Relaxed point defects in Bi2MgS4 (C2/m)

Each is one defect in a periodic cell, named by the atoms that it adds and removes. Nearby atoms may have rearranged, and its site needn't be the most stable one. Unless it was free, the lattice is the bulk crystal's, which may come from another functional.

Pb in place of one Bi atom (Bi19Mg10PbS40, charge +1), relaxed in r2SCAN+rVV10:
70
Lattice="-6.3487 9.7582 0.0135 -6.3487 -9.7582 0.0135 -6.2552 0 13.39" pbc="T T T"
Mg -6.285 -1.858 0.183
S -10.993 -1.967 0.524
S -4.496 0.038 0.541
S -11.004 2.017 0.547
S -4.522 3.95 0.506
S -4.548 -3.926 0.569
S -7.443 1.522 1.748
Bi -9.179 3.853 1.714
Bi -9.012 -3.915 1.933
Bi -2.687 -1.976 1.87
Bi -2.728 1.933 1.872
S -7.25 -5.869 2.338
S -13.589 -0.001 2.337
S -7.278 5.776 2.308
S -7.322 -1.965 2.438
Pb -9.624 -0.225 2.367
S -10.519 -5.871 4.3
S -4.12 -0.028 4.295
S -10.482 5.839 4.316
S -10.558 -1.995 4.406
S -10.502 1.951 4.367
Bi -5.901 -1.981 4.925
Bi -5.874 1.894 4.855
Bi -12.32 -3.966 4.964
Bi -12.314 0.005 5.05
Bi -12.235 3.915 4.962
S -7.861 -3.903 6.001
S -7.864 -0.018 6.011
S -14.225 1.935 6.028
S -7.859 3.882 6.015
S -14.199 -1.964 6.073
Mg -9.506 -5.836 6.677
Mg -9.501 -1.954 6.745
Mg -9.488 1.936 6.741
Mg -9.506 5.834 6.724
Mg -9.494 9.714 6.726
S -4.834 1.927 7.235
S -11.145 -3.91 7.402
S -4.783 -1.979 7.428
S -11.141 0.004 7.449
S -11.147 3.904 7.423
Bi -6.739 -3.914 8.426
Bi -6.737 -0.034 8.44
Bi -6.722 3.897 8.437
Bi -13.066 -1.946 8.521
Bi -13.108 1.957 8.464
S -8.527 -5.864 9.075
S -8.495 -1.955 9.115
S -8.449 1.945 9.105
S -8.463 5.832 9.113
S -14.834 -0.002 9.159
S -11.487 2.011 10.931
S -5.296 0.026 11.04
S -11.589 5.858 11.042
S -11.64 -5.835 11.053
S -11.702 -1.879 11.177
Bi -9.849 -3.846 11.49
Bi -16.256 -1.982 11.494
Bi -9.769 -0.014 11.5
Bi -9.665 3.921 11.487
Bi -16.186 2.014 11.558
S -14.32 3.982 12.744
S -7.968 -1.961 12.826
S -7.971 1.97 12.833
S -14.272 -3.811 12.904
Mg -12.341 2.189 13.176
Mg -6.249 -0.013 13.348
Mg -12.594 -5.83 13.388
S -14.135 0.432 13.354
Mg -12.553 5.878 13.397
